Relaxed structures: Pnma GeSe(100) on P-62m CaP(10-10)

5 cells of GeSe(100) on 2 of CaP(10-10), with [011] along [0001]; the film is strained by +4.7% and −3.9% in the plane and −0.2% along its normal. The learned potential PET-MAD placed the film on the substrate, for up to three pairs of terminations. DFT then relaxed up to 6 Å on each side of the interface, with the rest of the substrate held and the rest of the film rigid, and the same atoms of each slab alone.

The interface (48 Ca, 50 Ge, 48 P and 50 Se atoms), relaxed in r2SCAN+rVV10:
196
Lattice="5.7042 0 0 0 15.2519 0 0 0 64.8" pbc="T T F"
Ca 2.852 5.466 6.661
P 1.105 7.566 6.695
P 4.591 7.575 6.694
Ca 2.852 13.092 6.661
P 1.105 15.192 6.695
P 4.591 15.201 6.694
Ca 0.001 2.434 6.936
Ca 0.001 10.06 6.936
Ca 2.852 1.046 8.828
P 1.726 3.79 8.781
P 3.979 3.786 8.778
Ca 2.852 8.672 8.828
P 1.726 11.416 8.781
P 3.979 11.412 8.778
Ca 5.702 6.144 8.897
Ca 5.702 13.77 8.897
Ca 0 2.622 10.891
Ca 0 10.248 10.891
P 1.147 0 11.041
P 4.557 0 11.041
P 1.147 7.626 11.041
P 4.557 7.626 11.041
Ca 2.852 5.176 11.2
Ca 2.852 12.802 11.2
Ca 2.852 1.363 13.083
Ca 2.852 8.989 13.083
P 1.147 3.813 13.242
P 4.557 3.813 13.242
P 1.147 11.439 13.242
P 4.557 11.439 13.242
Ca 0 6.451 13.409
Ca 0 14.077 13.409
P 1.734 0 15.444
P 3.97 0 15.444
Ca 0 2.349 15.444
Ca 2.852 4.9 15.444
P 1.734 7.626 15.444
P 3.97 7.626 15.444
Ca 0 9.975 15.444
Ca 2.852 12.526 15.444
Ca 0 6.451 17.478
Ca 0 14.077 17.478
P 1.147 3.813 17.645
P 4.557 3.813 17.645
P 1.147 11.439 17.645
P 4.557 11.439 17.645
Ca 2.852 1.363 17.805
Ca 2.852 8.989 17.805
Ca 2.852 5.176 19.687
Ca 2.852 12.802 19.687
P 1.147 0 19.846
P 4.557 0 19.846
P 1.147 7.626 19.846
P 4.557 7.626 19.846
Ca 0 2.638 20.013
Ca 0 10.264 20.013
Ca 2.852 1.087 22.048
P 1.734 3.813 22.048
P 3.97 3.813 22.048
Ca 0 6.162 22.048
Ca 2.852 8.713 22.048
P 1.734 11.439 22.048
P 3.97 11.439 22.048
Ca 0 13.788 22.048
Ca 0 2.638 24.083
Ca 0 10.264 24.083
P 1.147 0 24.249
P 4.557 0 24.249
P 1.147 7.626 24.249
P 4.557 7.626 24.249
Ca 2.852 5.176 24.409
Ca 2.852 12.802 24.409
Ca 2.854 1.35 26.321
Ca 2.85 8.989 26.288
P 1.143 3.811 26.415
P 4.542 3.807 26.391
P 1.168 11.459 26.378
P 4.569 11.462 26.417
Ca 5.688 6.438 26.629
Ca 0.019 14.083 26.658
Ca 0.021 9.929 28.512
Ca 5.696 2.319 28.551
Ca 2.838 4.936 28.595
Ca 2.883 12.55 28.604
P 1.697 7.611 28.655
P 3.941 7.646 28.699
P 1.755 0.033 28.775
P 4.003 15.233 28.778
P 1.224 11.481 30.53
P 4.525 3.85 30.582
P 1.046 3.83 30.7
P 4.724 11.345 30.721
Ca 5.652 6.417 30.78
Ca 0.019 13.966 30.801
Ca 2.763 9.142 30.937
Ca 2.894 1.61 31.024
Ge 1.957 4.449 32.867
Se 1.984 7.094 32.858
Ge 4.048 11.158 33.019
Ge 4.973 1.994 33.479
Se 4.084 13.755 33.467
Ge 1.566 13.951 33.542
Ge 5.495 8.12 33.577
Se 1.676 1.229 33.728
Se 0.677 10.475 33.721
Se 5.29 4.455 33.829
Se 4.668 1.38 35.935
Se 1.224 13.412 35.947
Se 0.034 7.423 35.982
Ge 4.461 14.066 36.044
Se 2.463 4.355 36.127
Se 3.356 10.269 36.071
Ge 0.92 10.783 36.241
Ge 0.005 4.792 36.304
Ge 2.23 1.947 36.45
Ge 3.4 8.02 36.956
Ge 0.142 2.399 38.99
Ge 3.565 5.45 38.99
Ge 1.283 8.5 38.99
Ge 4.706 11.55 38.99
Ge 2.424 14.601 38.99
Se 3.382 2.879 39.271
Se 1.101 5.929 39.271
Se 4.523 8.979 39.271
Se 2.242 12.03 39.271
Se 5.664 15.08 39.271
Se 0.529 2.883 41.482
Se 3.952 5.933 41.482
Se 1.67 8.983 41.482
Se 5.093 12.034 41.482
Se 2.811 15.084 41.482
Ge 2.99 2.405 41.764
Ge 0.708 5.455 41.764
Ge 4.131 8.505 41.764
Ge 1.849 11.556 41.764
Ge 5.272 14.606 41.764
Ge 4.907 1.653 44.431
Ge 2.626 4.703 44.431
Ge 0.344 7.753 44.431
Ge 3.767 10.804 44.431
Ge 1.485 13.854 44.431
Se 1.667 1.169 44.714
Se 5.09 4.219 44.714
Se 2.808 7.269 44.714
Se 0.526 10.32 44.714
Se 3.949 13.37 44.714
Se 4.519 1.169 46.921
Se 2.237 4.22 46.921
Se 5.66 7.27 46.921
Se 3.378 10.321 46.921
Se 1.097 13.371 46.921
Ge 2.057 1.649 47.204
Ge 5.48 4.699 47.204
Ge 3.198 7.749 47.204
Ge 0.916 10.8 47.204
Ge 4.339 13.85 47.204
Ge 0.142 2.399 49.872
Ge 3.565 5.45 49.872
Ge 1.283 8.5 49.872
Ge 4.706 11.55 49.872
Ge 2.424 14.601 49.872
Se 3.382 2.879 50.153
Se 1.101 5.929 50.153
Se 4.523 8.979 50.153
Se 2.242 12.03 50.153
Se 5.664 15.08 50.153
Se 0.529 2.883 52.363
Se 3.952 5.933 52.363
Se 1.67 8.983 52.363
Se 5.093 12.034 52.363
Se 2.811 15.084 52.363
Ge 2.99 2.405 52.646
Ge 0.708 5.455 52.646
Ge 4.131 8.505 52.646
Ge 1.849 11.556 52.646
Ge 5.272 14.606 52.646
Ge 4.972 1.561 55.43
Ge 2.69 4.612 55.43
Ge 0.408 7.662 55.43
Ge 3.831 10.712 55.43
Ge 1.549 13.763 55.43
Se 1.74 1.096 55.672
Se 5.163 4.147 55.672
Se 2.881 7.197 55.672
Se 0.599 10.248 55.672
Se 4.022 13.298 55.672
Se 4.582 1.076 57.898
Se 2.3 4.127 57.898
Se 0.018 7.177 57.898
Se 3.441 10.227 57.898
Se 1.159 13.278 57.898
Ge 2.1 1.557 58.133
Ge 5.522 4.607 58.133
Ge 3.241 7.658 58.133
Ge 0.959 10.708 58.133
Ge 4.381 13.758 58.133

The strained slab of Pnma GeSe(100) alone (50 Ge and 50 Se atoms), relaxed in r2SCAN+rVV10:
100
Lattice="5.7042 0 0 0 15.2519 0 0 0 38.4" pbc="T T F"
Ge 4.95 1.552 6.919
Ge 2.667 4.602 6.92
Ge 0.386 7.652 6.919
Ge 3.809 10.703 6.92
Ge 1.526 13.752 6.919
Se 1.731 1.068 7.131
Se 5.152 4.119 7.131
Se 2.871 7.169 7.131
Se 0.59 10.219 7.131
Se 4.012 13.271 7.131
Se 4.589 1.081 9.382
Se 2.306 4.132 9.383
Se 0.025 7.182 9.382
Se 3.447 10.232 9.382
Se 1.165 13.284 9.382
Ge 2.11 1.553 9.612
Ge 5.531 4.603 9.613
Ge 3.25 7.653 9.613
Ge 0.968 10.704 9.612
Ge 4.39 13.753 9.613
Ge 0.132 2.385 12.369
Ge 3.554 5.436 12.369
Ge 1.273 8.486 12.369
Ge 4.695 11.537 12.369
Ge 2.414 14.587 12.369
Se 3.372 2.865 12.65
Se 1.09 5.915 12.65
Se 4.513 8.965 12.65
Se 2.231 12.016 12.65
Se 5.654 15.066 12.65
Se 0.519 2.869 14.861
Se 3.941 5.919 14.861
Se 1.66 8.969 14.861
Se 5.082 12.02 14.861
Se 2.8 15.07 14.861
Ge 2.98 2.391 15.143
Ge 0.698 5.441 15.143
Ge 4.12 8.492 15.143
Ge 1.839 11.542 15.143
Ge 5.261 14.592 15.143
Ge 4.897 1.639 17.81
Ge 2.615 4.689 17.81
Ge 0.334 7.739 17.81
Ge 3.756 10.79 17.81
Ge 1.475 13.84 17.81
Se 1.657 1.155 18.093
Se 5.079 4.205 18.093
Se 2.798 7.255 18.093
Se 0.516 10.306 18.093
Se 3.938 13.356 18.093
Se 4.509 1.155 20.3
Se 2.227 4.206 20.3
Se 5.649 7.256 20.3
Se 3.368 10.307 20.3
Se 1.086 13.357 20.3
Ge 2.047 1.635 20.583
Ge 5.469 4.685 20.583
Ge 3.188 7.735 20.583
Ge 0.906 10.786 20.583
Ge 4.329 13.836 20.583
Ge 0.132 2.385 23.251
Ge 3.554 5.436 23.251
Ge 1.273 8.486 23.251
Ge 4.695 11.537 23.251
Ge 2.414 14.587 23.251
Se 3.372 2.865 23.532
Se 1.09 5.915 23.532
Se 4.513 8.965 23.532
Se 2.231 12.016 23.532
Se 5.654 15.066 23.532
Se 0.519 2.869 25.743
Se 3.941 5.919 25.743
Se 1.66 8.969 25.743
Se 5.082 12.02 25.743
Se 2.8 15.07 25.743
Ge 2.98 2.391 26.025
Ge 0.698 5.441 26.025
Ge 4.12 8.492 26.025
Ge 1.839 11.542 26.025
Ge 5.261 14.592 26.025
Ge 4.961 1.547 28.809
Ge 2.68 4.598 28.809
Ge 0.398 7.648 28.809
Ge 3.821 10.698 28.809
Ge 1.539 13.749 28.809
Se 1.73 1.082 29.051
Se 5.152 4.133 29.051
Se 2.871 7.183 29.051
Se 0.589 10.233 29.051
Se 4.011 13.284 29.051
Se 4.571 1.062 31.277
Se 2.289 4.113 31.277
Se 0.008 7.163 31.277
Se 3.43 10.213 31.277
Se 1.149 13.264 31.277
Ge 2.089 1.543 31.513
Ge 5.512 4.593 31.513
Ge 3.23 7.644 31.513
Ge 0.949 10.694 31.513
Ge 4.371 13.745 31.513
